Relaxed surfaces of Mg2Pd5P2 (P4/mmm)

Miller indices refer to the conventional cell with roughly a = 4.0 Å, c = 8.9 Å. A slab's termination, or an adsorbate's site, needn't be the most stable one. Unless it was free, the lattice is the bulk crystal's, which may come from another functional.

A (001) slab (8 Mg, 8 P and 20 Pd atoms), relaxed in PBEsol:
36
Lattice="5.7119 0 0 0 5.7119 0 0 0 30.9457" pbc="T T F"
Mg 0 0 7.705
P 2.856 0 8.139
P 0 2.856 8.139
Pd 1.455 1.455 9.356
Pd 4.257 1.455 9.356
Pd 1.455 4.257 9.356
Pd 4.257 4.257 9.356
Mg 0 0 11.262
Pd 2.856 0 11.309
Pd 0 2.856 11.309
Mg 2.856 2.856 11.327
Pd 1.424 1.424 13.28
Pd 4.288 1.424 13.28
Pd 1.424 4.288 13.28
Pd 4.288 4.288 13.28
P 2.856 0 14.405
P 0 2.856 14.405
Mg 0 0 15.48
Mg 2.856 2.856 15.466
P 2.856 0 16.541
P 0 2.856 16.541
Pd 1.432 1.432 17.666
Pd 4.28 1.432 17.666
Pd 1.432 4.28 17.666
Pd 4.28 4.28 17.666
Mg 0 0 19.619
Pd 2.856 0 19.637
Pd 0 2.856 19.637
Mg 2.856 2.856 19.684
Pd 1.401 1.401 21.59
Pd 4.311 1.401 21.59
Pd 1.401 4.311 21.59
Pd 4.311 4.311 21.59
P 2.856 0 22.807
P 0 2.856 22.807
Mg 2.856 2.856 23.241

A (001) slab (4 Mg, 4 P and 10 Pd atoms), relaxed in PBEsol with the first 7 atoms held:
18
Lattice="4.0389 0 0 0 4.0389 0 0 0 29.8847" pbc="T T F"
Pd 2.019 0 13.286
Pd 0 2.019 13.286
P 2.019 2.019 14.412
Mg 0 0 15.473
P 2.019 2.019 16.534
Pd 2.019 0 17.66
Pd 0 2.019 17.66
Mg 0 0 7.666
P 2.019 2.019 7.997
Pd 2.019 0 9.388
Pd 0 2.019 9.388
Mg 0 0 11.326
Pd 2.019 2.019 11.324
Pd 2.019 2.019 19.63
Mg 0 0 19.66
Pd 2.019 0 21.587
Pd 0 2.019 21.587
P 2.019 2.019 22.645
